Relaxed surfaces of ScY3Fe4Mn4O16 (P1)

Miller indices refer to the conventional cell with roughly a = 5.9 Å, b = 6.9 Å, c = 8.8 Å, alpha = 90.0°, beta = 103.1°, gamma = 90.0°. A slab's termination, or an adsorbate's site, needn't be the most stable one. Unless it was free, the lattice is the bulk crystal's, which may come from another functional.

A (001) slab (8 Fe, 8 Mn, 32 O, 2 Sc and 6 Y atoms), relaxed in r2SCAN with the first 24 atoms held:
56
Lattice="5.894 0 0 -0.0072 6.8554 0 0 0 30.7488" pbc="T T F"
O 0.566 4.452 12.069
O 3.452 5.998 12.057
O 0.546 0.693 12.154
O 3.209 2.542 12.182
Fe 3.405 5.932 13.942
O 5.472 2.688 13.98
Fe 0.485 4.342 13.952
Mn 0.511 0.801 14.142
Mn 3.391 2.547 14.17
O 2.553 0.665 14.422
O 2.358 4.39 14.539
O 5.284 5.849 14.525
O 0.497 0.948 16.21
O 3.501 2.478 16.245
Mn 2.435 4.231 16.617
Mn 5.375 5.998 16.567
Fe 2.424 0.887 16.705
O 0.364 4.11 16.733
Fe 5.359 2.467 16.795
O 3.327 6.094 16.817
O 5.546 6.158 18.545
O 2.272 1.025 18.635
O 2.551 4.11 18.627
O 5.273 2.343 18.68
O 2.504 0.945 7.662
O 5.444 2.47 7.695
O 2.35 4.165 8.038
Mn 1.503 6.079 8.007
Mn 4.445 4.176 8.071
O 5.293 6.098 8.064
Fe 4.377 0.917 8.181
Fe 1.435 2.493 8.174
O 1.61 6.164 10.002
O 4.269 1.011 10.093
O 1.376 2.375 10.082
O 4.522 4.131 10.082
Y 2.45 4.246 10.808
Y 5.414 6.044 10.775
Sc 2.404 0.839 11.188
Y 5.359 2.552 11.478
Y 3.429 6.041 19.337
Y 0.475 4.234 19.399
Sc 0.436 0.819 19.767
Y 3.377 2.534 20.049
O 4.462 4.422 20.644
O 1.466 6.003 20.64
O 4.466 0.689 20.691
O 1.244 2.523 20.713
Fe 4.404 4.339 22.544
O 3.491 2.648 22.629
Fe 1.432 5.974 22.565
Mn 4.423 0.726 22.703
Mn 1.361 2.585 22.723
O 0.558 0.721 23.001
O 0.403 4.357 22.989
O 3.34 5.891 23.008

A (120) slab (16 Fe, 16 Mn, 64 O, 4 Sc and 12 Y atoms), relaxed in r2SCAN with the first 52 atoms held:
112
Lattice="8.7855 0 0 -2.6462 13.3837 0 0 0 26.197" pbc="T T F"
O -0.306 1.646 10.725
Fe 1.541 2.004 10.864
O -0.969 4.959 10.899
Mn 0.444 8.703 10.919
Mn -0.259 12.114 10.921
Fe 0.883 5.309 10.985
O 3.621 5.862 11.05
O 2.441 9.23 11.156
O 4.36 2.41 11.3
O 1.758 12.426 11.281
Y 6.148 6.398 11.512
Y 6.76 3.005 11.599
Y 6.158 9.823 11.587
Sc 5.219 13.116 11.552
O 1.686 3.731 11.799
O 2.2 0.564 11.855
O 1.034 6.965 12.029
O -0.21 10.335 12.056
Fe 2.559 10.897 12.139
Fe 4.453 0.782 12.248
Mn 3.655 4.124 12.21
Mn 3.041 7.512 12.173
O 4.415 11.251 12.209
O 4.974 8.058 12.362
O 6.367 0.956 12.516
O 5.543 4.567 12.664
O 6.006 13.103 13.533
O 7.9 3.364 13.554
O 7.151 6.578 13.666
Fe 0.213 6.936 13.806
O 6.488 9.891 13.841
Mn 1.763 0.252 13.86
Mn 1.059 3.663 13.862
Fe -0.444 10.241 13.926
O 2.293 10.795 13.991
O 3.759 0.778 14.098
O 3.077 3.975 14.223
O 3.032 7.342 14.242
Y 7.477 1.371 14.529
Sc 6.537 4.664 14.494
Y 5.433 7.937 14.541
Y 4.82 11.33 14.453
O 0.358 8.663 14.74
O 0.872 5.496 14.797
O 1.108 1.884 14.998
O -0.294 11.897 14.97
Fe 3.877 2.445 15.08
Mn 1.714 12.444 15.114
O 5.733 2.8 15.151
Fe 3.125 5.714 15.19
Mn 2.327 9.056 15.152
O 3.646 12.99 15.303
O -0.116 3.448 7.508
O -1.842 9.937 7.757
O -0.702 7.01 7.866
O -2.138 13.203 7.884
Mn 1.743 3.787 7.971
Fe -0.111 10.371 8.202
Fe 2.331 0.298 8.332
Mn 1.08 7.195 8.325
O 3.589 4.21 8.405
O 2.935 7.429 8.492
O 3.19 10.953 8.527
O 4.24 0.797 8.556
Y 8.125 1.572 8.562
Y 7.546 4.934 8.618
Y 5.477 11.458 8.598
Sc 6.597 8.167 8.711
O 0.943 8.965 8.896
O 1.729 2.096 9
O 0.526 11.948 8.955
O 1.064 5.44 9.098
Mn 2.392 12.567 9.133
Mn 4.517 2.622 9.203
Fe 3.869 5.877 9.171
O 5.739 6.299 9.168
O 6.477 3.064 9.3
Fe 3.147 9.257 9.316
O 4.177 13.184 9.513
O 5.049 9.329 9.594
O -1.454 8.15 10.599
O -2.272 11.809 10.569
O 5.086 5.919 15.495
O 4.23 9.501 15.603
O 7.31 4.561 16.49
O 6.628 8.415 16.524
O 5.839 11.556 16.68
Mn 0.422 5.141 16.842
Fe -1.08 11.872 16.754
O 7.793 1.404 16.887
Fe 0.87 1.824 16.898
Mn -0.312 8.523 16.946
O 3.725 2.385 16.955
O 2.437 5.701 17.008
O 1.7 12.388 17.142
O 1.641 8.685 17.153
Y 6.051 2.894 17.388
Sc 5.084 9.633 17.4
O 1.913 0.261 17.491
Y 6.137 6.304 17.499
O -0.282 10.377 17.531
Y 4.015 12.837 17.483
O -0.42 6.793 17.604
O 1.218 3.457 17.692
Fe 2.899 7.388 17.728
Mn 3.732 0.657 17.816
Fe 1.751 10.556 17.816
Mn 3.094 4.071 17.998
O 4.611 7.826 18.229
O 3.615 10.771 18.225
O 4.984 4.558 18.304
O 5.433 1.013 18.463

A (1-20) slab (16 Fe, 16 Mn, 64 O, 4 Sc and 12 Y atoms), relaxed in r2SCAN with the first 51 atoms held:
112
Lattice="8.7855 0 0 2.6646 13.3673 0 0 0 26.1692" pbc="T T F"
O 2.54 7.509 10.624
Fe 3.548 3.591 10.863
Mn 4.436 6.968 10.937
O 3.117 10.69 10.877
Fe 2.878 0.336 10.956
Mn 5.061 10.277 10.993
O 7.078 9.812 11.097
O 8.361 13.127 11.106
O 6.285 3.271 11.319
O 6.433 6.509 11.288
Y 10.762 12.581 11.488
Y 8.812 2.61 11.572
Y 1.365 5.848 11.605
Sc 10.539 9.246 11.575
O 3.698 1.886 11.825
O 3.782 5.192 11.833
O 5.687 12.061 12.033
Mn 5.706 1.5 12.238
O 9.041 7.817 12.194
Fe 7.126 8.135 12.169
O 4.874 8.585 12.163
Mn 7.656 11.512 12.184
Fe 6.551 4.853 12.288
O 9.544 10.902 12.358
O 7.638 1.074 12.629
O 8.407 4.623 12.567
O 3.032 12.27 13.54
O 1.213 2.579 13.569
O 2.367 9.066 13.653
O 1.789 5.76 13.822
Fe 4.885 12.028 13.808
Mn 3.109 2.038 13.882
Mn 3.733 5.347 13.938
Fe 4.215 8.773 13.901
O 5.75 4.882 14.042
O 7.033 8.197 14.051
O 5.106 1.579 14.233
O 7.622 11.709 14.264
Y 9.434 7.651 14.433
Sc 9.211 4.316 14.52
Y 10.149 11.048 14.517
Y 8.823 0.918 14.55
O 2.454 0.262 14.779
O 5.035 10.323 14.771
O 4.36 7.131 14.978
O 7.713 2.887 15.139
Fe 5.799 3.205 15.114
O 3.546 3.655 15.108
Mn 6.328 6.582 15.129
Mn 7.043 9.937 15.183
Fe 7.888 13.29 15.233
O 2.948 8.777 7.707
O 3.931 12.4 7.706
O 1.771 2.278 7.879
O 2.201 5.62 7.908
Mn 5.777 11.888 8.108
Mn 3.677 1.914 8.183
Fe 4.7 8.439 8.274
Fe 3.945 5.321 8.394
O 5.604 1.382 8.474
Y 9.447 4.093 8.525
O 7.134 4.606 8.494
O 7.641 11.509 8.51
Y 10.13 7.602 8.647
O 7.751 8.072 8.567
Sc 0.764 0.707 8.716
Y 2.784 10.778 8.66
O 5.236 6.681 8.823
O 5.091 10.147 8.929
Mn 6.389 2.992 9.138
O 4.467 3.614 9.12
O 3.138 0.249 9.16
Mn 7.142 6.366 9.203
O 10.475 12.728 9.212
Fe 8.59 13.049 9.207
O 8.161 2.342 9.33
Fe 7.874 9.78 9.343
O 9.752 9.633 9.612
O 8.91 6.004 9.714
O 1.673 3.818 10.54
O 1.014 0.657 10.797
O 8.227 5.952 15.3
O 9.761 13.057 15.475
O 9.022 9.521 15.603
O 1.66 7.294 16.497
O 1.029 4.118 16.658
Fe 3.518 7.139 16.745
O 2.617 11.116 16.65
Mn 2.358 0.496 16.929
O 0.382 0.862 16.865
Fe 2.911 3.887 16.864
O 4.505 0.093 16.967
O 5.748 3.297 17.003
Mn 4.399 10.466 17.017
O 6.272 9.898 17.133
O 6.434 6.748 17.194
Y 8.03 2.762 17.405
Sc 10.318 12.797 17.392
Y 8.758 6.071 17.465
Y 10.087 9.371 17.539
O 3.855 5.429 17.585
O 3.615 8.821 17.552
O 3.24 2.235 17.711
Fe 7.09 11.626 17.746
O 5.13 12.04 17.717
Mn 5.029 1.693 17.778
Fe 6.922 8.363 17.985
O 8.963 11.352 17.995
Mn 5.73 5.077 18.065
O 6.745 1.102 18.201
O 7.58 4.573 18.529
O 8.652 8.031 18.551

A (20-1) slab (16 Fe, 16 Mn, 64 O, 4 Sc and 12 Y atoms), relaxed in r2SCAN with the first 51 atoms held:
112
Lattice="6.8554 0 0 -0.0299 17.2284 0 0 0 26.0598" pbc="T T F"
Fe 2.48 5.816 10.925
O 6.17 7.576 10.919
Fe 0.884 14.342 10.946
Mn 6.01 5.591 10.97
Mn 4.228 14.256 10.97
O 5.862 3.552 11.11
O 4.387 12.183 11.127
O 0.662 12.088 11.331
O 2.701 3.031 11.354
Y 2.564 0.525 11.518
Y 4.24 8.47 11.642
Sc 0.833 8.856 11.551
Y 6.038 17.04 11.662
O 4.122 5.856 11.827
O 6.091 14.555 11.836
O 0.959 5.35 12.015
O 2.474 14.006 12.069
O 2.538 9.936 12.236
Fe 5.929 11.707 12.237
Mn 2.544 11.932 12.193
Fe 4.354 3.106 12.26
Mn 0.813 3.297 12.261
O 0.704 1.326 12.519
O 5.995 9.839 12.495
O 4.463 1.244 12.553
O 1.034 7.959 13.507
O 2.337 16.625 13.556
O 4.119 7.984 13.787
O 6.152 16.521 13.847
Mn 4.24 5.973 13.898
Fe 0.896 6.059 13.875
Mn 5.992 14.537 13.899
Fe 2.462 14.762 13.854
O 5.844 12.497 14.038
O 4.399 3.9 14.056
O 0.674 3.805 14.259
O 2.683 11.977 14.283
Y 2.546 9.471 14.446
Sc 0.845 0.573 14.48
Y 4.252 0.187 14.57
Y 6.05 8.757 14.59
O 6.103 6.272 14.764
O 4.104 14.801 14.756
O 0.941 14.295 14.944
O 2.486 5.723 14.997
Mn 2.556 3.649 15.122
O 2.55 1.653 15.165
Fe 5.94 3.424 15.165
Fe 4.336 12.051 15.189
Mn 0.795 12.242 15.189
O 4.445 10.189 15.481
O 2.376 16.015 7.747
O 1.028 7.261 7.828
O 4.109 7.278 7.816
O 6.22 15.831 7.935
Mn 4.257 5.328 8.064
Mn 6.009 13.869 8.161
O 4.39 3.266 8.418
Fe 0.931 5.435 8.395
Fe 2.448 14.254 8.35
O 5.875 11.876 8.494
Y 2.544 8.67 8.561
O 2.573 11.206 8.637
Y 4.299 16.719 8.641
O 0.806 3.315 8.662
Y 5.998 7.964 8.722
Sc 0.853 16.996 8.671
O 4.196 14.235 8.923
O 5.988 5.631 8.974
O 0.922 13.479 9.14
O 2.559 1.097 9.248
Mn 2.613 3.006 9.176
O 2.665 4.962 9.223
Fe 5.972 2.78 9.3
Mn 0.8 11.505 9.255
Fe 4.316 11.308 9.365
O 6.054 0.877 9.459
O 0.62 9.651 9.54
O 4.448 9.436 9.587
O 2.357 7.706 10.601
O 1.024 16.268 10.566
O 4.121 16.31 10.768
O 0.667 10.304 15.34
O 5.984 1.533 15.445
O 1.03 16.995 16.49
O 2.283 8.485 16.576
O 4.035 16.963 16.72
Fe 2.489 6.606 16.776
O 6.277 8.366 16.788
Fe 0.863 15.12 16.781
Mn 6.03 6.382 16.907
Mn 4.218 14.961 16.897
O 5.953 4.251 16.966
O 4.28 12.82 17.005
O 2.643 3.64 17.201
O 0.733 12.323 17.223
Sc 0.804 9.861 17.312
Y 2.549 1.26 17.353
Y 5.986 0.531 17.526
O 4.181 6.78 17.522
Y 4.289 9.17 17.539
O 6.052 15.303 17.564
Mn 0.848 3.951 17.746
O 1.027 5.809 17.658
O 2.374 14.426 17.662
Mn 2.517 12.545 17.769
Fe 4.432 3.564 17.852
Fe 5.833 12.173 17.888
O 0.632 2.127 18.13
O 2.638 10.709 18.065
O 5.943 10.426 18.418
O 4.422 1.839 18.454

A (100) slab (8 Fe, 8 Mn, 32 O, 2 Sc and 6 Y atoms), relaxed in r2SCAN with the first 19 atoms held:
56
Lattice="6.8554 0 0 -0.0118 8.7854 0 0 0 27.237" pbc="T T F"
O 2.486 3.772 11.49
O 6.103 4.368 11.454
Y 6.05 6.768 12.118
Y 2.546 7.489 12.22
O 5.855 1.694 12.844
O 2.695 1.121 12.901
Mn 6.004 3.663 13.393
Fe 2.473 3.89 13.425
O 4.445 7.822 13.436
O 0.686 7.911 13.431
Fe 4.348 0.889 13.78
Mn 0.806 1.07 13.844
O 2.349 5.746 13.766
O 6.164 5.551 14.006
O 0.953 3.087 14.297
O 4.116 3.626 14.288
Y 4.233 6.153 14.985
Sc 0.827 6.548 15.029
O 4.393 1.039 15.738
Mn 6.105 5.275 7.874
Fe 2.478 5.216 8.171
O 2.37 7.093 8.166
O 6.166 7.197 8.153
O 0.82 4.427 8.533
O 4.291 5.013 8.519
Y 4.264 7.583 9.202
Sc 0.86 7.769 9.339
O 2.531 0.042 10.298
O 4.325 2.269 10.331
O 0.766 2.214 10.423
Fe 0.853 4.309 10.474
Mn 4.258 4.351 10.508
O 6.014 8.501 10.499
O 1.02 6.392 10.817
Fe 5.932 1.542 10.922
Mn 2.543 1.852 10.877
O 4.126 6.385 11.003
O 0.617 0.768 15.863
O 2.55 7.305 16.055
Fe 0.878 3.157 16.247
Mn 4.243 2.989 16.348
O 5.951 7.078 16.281
O 1.013 5.05 16.539
Fe 5.908 0.176 16.678
Mn 2.491 0.467 16.665
O 4.024 4.808 16.794
O 2.502 2.479 16.894
O 6 3.125 17.019
Y 5.992 5.358 17.853
Y 2.527 6.093 17.936
O 5.987 0.32 18.606
O 2.495 8.491 18.626
O 4.429 6.43 19.013
Fe 4.329 8.287 18.983
O 0.7 6.26 19.105
Mn 0.652 8.187 19.286

A (10-1) slab (8 Fe, 8 Mn, 32 O, 2 Sc and 6 Y atoms), relaxed in r2SCAN with the first 24 atoms held:
56
Lattice="6.8554 0 0 -0.0181 9.4125 0 0 0 25.7186" pbc="T T F"
O 2.367 0.493 10.967
Mn 2.556 5.021 11.132
Fe 5.94 4.821 11.243
O 6.182 0.485 11.275
Sc 0.845 1.899 11.478
Y 4.252 1.56 11.684
O 2.55 3.138 11.793
Fe 2.473 8.227 11.829
Mn 6.004 8.028 11.942
O 6.007 3.126 12.069
O 5.855 6.133 12.709
O 4.116 8.545 12.674
O 0.953 8.123 13.01
O 2.695 5.714 13.103
O 1.046 1.655 13.616
O 4.131 1.765 13.875
Fe 4.348 6.067 13.941
Mn 0.806 6.249 13.882
Y 2.558 3.384 14.038
Y 6.062 2.75 14.397
Mn 4.234 9.302 14.606
Fe 0.89 9.375 14.557
O 0.698 4.456 14.74
O 4.457 4.388 14.799
O 2.552 3.001 7.81
O 1.191 5.483 8.019
O 1.005 8.722 8.269
O 4.153 8.699 8.486
Y 2.571 0.808 8.666
Mn 1.137 3.828 8.719
Fe 3.926 3.607 8.873
Fe 0.953 6.993 9.046
Y 6.054 0.243 9.074
Mn 4.261 6.954 9.307
O 4.479 1.902 9.436
O 0.677 2.054 9.369
O 4.439 5.04 10.028
O 6.17 7.386 9.989
O 0.711 4.679 10.398
O 2.472 6.958 10.389
O 6.115 0.543 15.312
O 4.364 7.364 15.369
O 0.625 7.358 15.596
O 2.441 9.324 15.75
O 2.352 3.026 16.35
Mn 2.525 7.369 16.429
O 6.256 2.907 16.665
Sc 0.832 4.486 16.732
Fe 5.906 7.338 16.657
Fe 2.927 1.338 16.905
Mn 5.704 1.129 17.136
Y 4.281 4.172 17.077
O 2.52 5.585 17.196
O 6.003 5.574 17.326
O 5.602 8.837 17.679
O 4.268 1.962 17.997

A (-211) slab (16 Fe, 16 Mn, 64 O, 4 Sc and 12 Y atoms), relaxed in r2SCAN with the first 43 atoms held:
112
Lattice="11.1509 0 0 -1.6649 11.514 0 0 0 26.1156" pbc="T T F"
O 9.808 2.131 11.096
O 8.71 5.131 11.221
O 6.945 9.173 11.158
Fe 7.509 3.687 11.405
Y 6.889 6.853 11.427
O 5.982 4.773 11.633
Fe 5.521 10.432 11.552
O 5.548 0.466 11.995
O 3.998 9.243 11.96
Mn 2.382 10.548 12.049
O 2.556 0.361 12.092
Sc 2.984 2.448 12.133
O 3.135 4.528 12.149
Mn 1.745 5.95 12.26
O 0.285 7.377 12.448
O 0.18 4.574 12.512
Mn 9.832 5.977 12.797
O 10.876 0.135 12.898
Y 8.385 9.578 12.877
Mn 9.279 1.366 12.954
O 7.6 2.6 13.038
O 6.462 11.155 13.018
O 8.367 7.295 13.078
O 5.637 7.148 13.38
Fe 6.006 1.541 13.452
Y 4.798 5.035 13.571
Fe 4.098 8.224 13.606
O 4.51 2.671 13.665
O 2.879 6.812 13.79
O 1.681 2.34 13.852
O 1.781 9.812 13.915
Y 1.625 0.021 14.121
Fe 0.58 8.369 14.099
Fe 0.257 3.599 14.246
O -0.947 9.455 14.326
O 9.885 2.41 14.654
Mn 8.269 3.715 14.743
O 9.77 5.148 14.689
O 6.778 5.042 14.785
Sc 7.206 7.13 14.826
O 7.357 9.209 14.843
Mn 5.967 10.632 14.954
O 6.172 0.544 15.142
O 8.178 5.262 7.956
Y 6.475 6.795 8.128
O 6.609 9.04 8.056
O 5.514 4.773 8.281
O 3.356 9.365 8.521
Fe 5.084 10.006 8.542
O 4.619 0.741 8.623
Fe 7.105 3.896 8.568
O 2.509 4.291 8.678
Y 2.811 2.141 8.827
O 1.994 0.104 8.975
Fe 1.939 10.619 8.981
O -0.539 4.434 9.231
Fe 1.168 5.481 9.273
Mn 9.397 5.853 9.283
O 8.317 11.369 9.414
O -0.249 6.97 9.514
O 8.123 7.282 9.529
Sc 8.059 9.388 9.502
Mn 8.689 1.192 9.722
O 7.234 2.521 9.863
O 5.196 6.996 9.911
O 5.394 11.443 9.851
Mn 5.571 1.224 10.12
Y 4.163 4.967 10.066
Mn 3.45 8.209 10.175
O 4.254 2.569 10.445
O 2.409 6.494 10.418
O 1.445 2.407 10.63
O 1.588 9.409 10.579
Y 0.615 0.288 10.73
Fe 0.059 8.336 10.747
Fe -0.08 3.558 10.853
O 9.715 9.494 10.893
O 4.429 9.271 15.158
Mn 2.954 10.711 15.429
O 3.999 4.827 15.641
Y 3.217 2.765 15.712
Mn 2.387 6.043 15.674
O 3.064 0.47 15.79
O 1.257 4.299 15.77
O 0.587 7.363 15.801
O 0.236 0.184 16.165
Fe 10.223 6.171 16.172
Fe 9.882 1.41 16.378
O 8.677 7.261 16.437
Y 9.223 9.461 16.361
O 7.751 3.192 16.621
O 5.854 7.03 16.552
O 8.312 0.332 16.726
Fe 6.659 1.619 16.689
Y 5.926 4.662 16.809
O 5.087 2.599 16.958
Fe 4.349 8.394 17.005
Mn 1.492 8.551 17.127
O 2.852 7.247 17.191
O 2.82 9.806 17.226
Sc 1.873 0.259 17.321
Mn 0.453 3.552 17.354
O 0.057 9.726 17.421
O 1.802 2.275 17.506
O -0.646 5.056 17.64
O 10.14 2.507 17.891
Mn 8.807 4.033 18.121
Mn 6.373 10.487 18.086
Y 7.182 7.466 18.196
O 8.043 9.502 18.166
O 7.346 5.303 18.463
O 5.415 8.898 18.471

A (-211) slab (16 Fe, 16 Mn, 64 O, 4 Sc and 12 Y atoms), relaxed in r2SCAN with the first 43 atoms held:
112
Lattice="11.1509 0 0 -1.6649 11.514 0 0 0 26.1156" pbc="T T F"
O 9.808 2.131 11.096
O 8.71 5.131 11.221
O 6.945 9.173 11.158
Fe 7.509 3.687 11.405
Y 6.889 6.853 11.427
O 5.982 4.773 11.633
Fe 5.521 10.432 11.552
O 5.548 0.466 11.995
O 3.998 9.243 11.96
Mn 2.382 10.548 12.049
O 2.556 0.361 12.092
Sc 2.984 2.448 12.133
O 3.135 4.528 12.149
Mn 1.745 5.95 12.26
O 0.285 7.377 12.448
O 0.18 4.574 12.512
Mn 9.832 5.977 12.797
O 10.876 0.135 12.898
Y 8.385 9.578 12.877
Mn 9.279 1.366 12.954
O 7.6 2.6 13.038
O 6.462 11.155 13.018
O 8.367 7.295 13.078
O 5.637 7.148 13.38
Fe 6.006 1.541 13.452
Y 4.798 5.035 13.571
Fe 4.098 8.224 13.606
O 4.51 2.671 13.665
O 2.879 6.812 13.79
O 1.681 2.34 13.852
O 1.781 9.812 13.915
Y 1.625 0.021 14.121
Fe 0.58 8.369 14.099
Fe 0.257 3.599 14.246
O -0.947 9.455 14.326
O 9.885 2.41 14.654
Mn 8.269 3.715 14.743
O 9.77 5.148 14.689
O 6.778 5.042 14.785
Sc 7.206 7.13 14.826
O 7.357 9.209 14.843
Mn 5.967 10.632 14.954
O 6.172 0.544 15.142
O 8.182 5.262 7.959
Y 6.479 6.795 8.128
O 6.607 9.04 8.057
O 5.517 4.776 8.281
O 3.356 9.361 8.518
Fe 5.082 10.005 8.54
O 4.618 0.737 8.622
Fe 7.108 3.896 8.567
O 2.51 4.293 8.676
Y 2.811 2.141 8.827
O 1.991 0.104 8.973
Fe 1.934 10.616 8.972
O -0.533 4.439 9.24
Fe 1.172 5.487 9.269
Mn 9.4 5.855 9.288
O 8.315 11.37 9.414
O -0.246 6.976 9.513
O 8.124 7.283 9.53
Sc 8.059 9.389 9.502
Mn 8.686 1.193 9.722
O 7.234 2.522 9.863
O 5.195 6.999 9.91
O 5.395 11.438 9.852
Mn 5.572 1.223 10.118
Y 4.165 4.965 10.066
Mn 3.452 8.207 10.173
O 4.254 2.569 10.442
O 2.411 6.496 10.417
O 1.445 2.407 10.629
O 1.594 9.413 10.581
Y 0.614 0.29 10.73
Fe 0.061 8.339 10.749
Fe -0.082 3.556 10.864
O 9.716 9.495 10.893
O 4.432 9.268 15.159
Mn 2.957 10.705 15.429
O 3.994 4.828 15.64
Y 3.193 2.766 15.728
O 1.226 4.307 15.721
Mn 2.363 6.019 15.668
O 3.079 0.469 15.768
O 0.586 7.357 15.8
O 0.251 0.212 16.195
Fe 10.236 6.149 16.201
Fe 9.889 1.408 16.352
O 8.691 7.273 16.415
Y 9.251 9.466 16.367
O 7.739 3.203 16.621
O 5.87 7.018 16.562
O 8.315 0.329 16.72
Fe 6.645 1.61 16.692
Y 5.913 4.666 16.796
O 5.097 2.604 16.955
Fe 4.36 8.387 17.009
Mn 1.503 8.543 17.121
O 2.864 7.236 17.17
O 2.833 9.799 17.231
Sc 1.928 0.274 17.338
O 0.077 9.718 17.415
O 1.94 2.238 17.585
Mn 0.594 3.645 17.563
O 10.077 2.553 17.792
O -0.701 5.162 17.767
Mn 8.863 4.052 17.956
Mn 6.395 10.465 18.076
Y 7.23 7.455 18.181
O 8.07 9.485 18.171
O 7.445 5.269 18.393
O 5.444 8.877 18.47

A (10-1) slab (8 Fe, 8 Mn, 32 O, 2 Sc and 6 Y atoms), relaxed in r2SCAN with the first 24 atoms held:
56
Lattice="6.8554 0 0 -0.0181 9.4125 0 0 0 25.9555" pbc="T T F"
O 1.046 1.655 11.225
O 4.131 1.765 11.484
Mn 0.806 6.249 11.492
Y 2.558 3.384 11.648
Fe 4.348 6.067 11.551
Y 6.062 2.75 12.007
Mn 4.234 9.302 12.215
Fe 0.89 9.375 12.166
O 4.457 4.388 12.408
O 0.698 4.456 12.35
O 6.114 0.443 12.945
O 4.393 7.38 13.01
O 0.667 7.353 13.233
O 2.48 9.405 13.338
O 2.361 2.945 13.936
Mn 2.549 7.473 14.101
O 6.175 2.937 14.245
Fe 5.934 7.273 14.212
Sc 0.839 4.351 14.448
Y 4.245 4.012 14.654
Fe 2.485 1.267 14.799
O 2.544 5.589 14.763
Mn 6.016 1.067 14.912
O 6 5.578 15.039
O 4.336 4.273 8.313
O 0.788 5.125 8.305
O 2.921 6.759 8.306
O 2.527 0.564 8.701
Mn 2.579 5.01 8.668
O 6.051 0.44 9.004
Fe 6.008 4.799 8.958
Y 4.256 1.987 9.105
Sc 0.898 1.676 9.26
Fe 2.609 8.192 9.321
O 2.336 3.179 9.421
O 6.179 3.052 9.753
Mn 5.963 8.187 9.797
O 5.874 6.284 10.346
O 4.194 8.364 10.429
O 0.929 8.202 10.527
O 2.664 5.679 10.862
O 5.999 8.598 15.621
O 4.126 1.544 15.7
O 2.622 8.142 16.031
O 1.053 1.089 16.105
O 1.024 4.184 16.592
Fe 4.399 8.283 16.611
O 4.056 4.222 16.848
Mn 0.825 8.622 16.858
Y 2.536 5.9 16.967
Fe 0.48 2.498 17.233
Mn 4.566 2.405 17.42
Y 6.002 5.35 17.394
O 0.699 6.873 17.686
O 4.411 6.837 17.755
O 6.049 3.15 18.352
